Relaxed structures: I4/mmm SnF4(001) on Fm-3m CaS(100)

1 cell of SnF4(001) on 1 of CaS(100), with [010] along [011]; the film is strained by −1.1% and −1.1% in the plane and +0.3% along its normal. The learned potential PET-MAD placed the film on the substrate, for up to three pairs of terminations. DFT then relaxed up to 6 Å on each side of the interface, with the rest of the substrate held and the rest of the film rigid, and the same atoms of each slab alone.

The interface (7 Ca, 20 F, 7 S and 5 Sn atoms), relaxed in r2SCAN+rVV10:
39
Lattice="4.0193 0 0 0 4.0193 0 0 0 51.84" pbc="T T F"
S 2.013 2.008 6.636
Ca 0.003 4.017 6.717
Ca 2.012 2.009 9.476
S 0.001 4.019 9.51
Ca 0 0 12.333
S 2.01 2.01 12.333
S 0 0 15.175
Ca 2.01 2.01 15.175
Ca 0 0 18.017
S 2.01 2.01 18.017
S 0.001 0.001 20.841
Ca 2.011 2.01 20.882
Ca 0.003 0 23.695
S 2.013 2.01 23.687
F 0.009 0.003 26.031
F 2.018 0.007 27.836
F 0.005 2.014 27.835
Sn 0.009 0.006 27.946
F 0.013 0.011 29.839
F 2.02 2.006 29.806
F 2.022 0 31.716
F 0.013 2.01 31.717
Sn 2.023 2.01 31.716
F 0.013 0 33.627
F 2.022 2.01 33.62
Sn 0.013 0 35.531
F 2.023 0 35.531
F 0.012 2.01 35.53
F 0.013 0 37.434
F 2.023 2.01 37.441
F 2.022 0 39.344
F 0.013 2.01 39.345
Sn 2.023 2.01 39.345
F 2.022 2.011 41.239
F 0.009 0.003 41.367
F 0.015 2.008 43.276
Sn 0.01 4.017 43.26
F 2.019 4.017 43.276
F 0.001 0.001 45.139

The strained slab of I4/mmm SnF4(001) alone (20 F and 5 Sn atoms), relaxed in r2SCAN+rVV10:
25
Lattice="4.0193 0 0 0 4.0193 0 0 0 33.6" pbc="T T F"
F 0.011 4.017 7.238
F 0.012 2.007 9.089
Sn 0.011 4.017 9.112
F 2.021 4.017 9.091
F 0.013 4.018 11.004
F 2.024 2.009 11.093
F 0.016 2.008 12.986
Sn 2.026 2.009 12.986
F 2.025 4.018 12.985
F 2.025 2.008 14.889
F 0.016 4.018 14.896
F 0.015 2.008 16.799
Sn 0.016 4.018 16.8
F 2.026 4.018 16.8
F 2.026 2.008 18.711
F 0.016 4.018 18.703
F 0.016 2.008 20.615
Sn 2.026 2.009 20.614
F 2.025 4.018 20.613
F 2.025 2.01 22.509
F 0.012 0.002 22.636
F 0.018 2.007 24.545
Sn 0.013 4.015 24.53
F 2.022 4.016 24.545
F 0.004 0 26.408
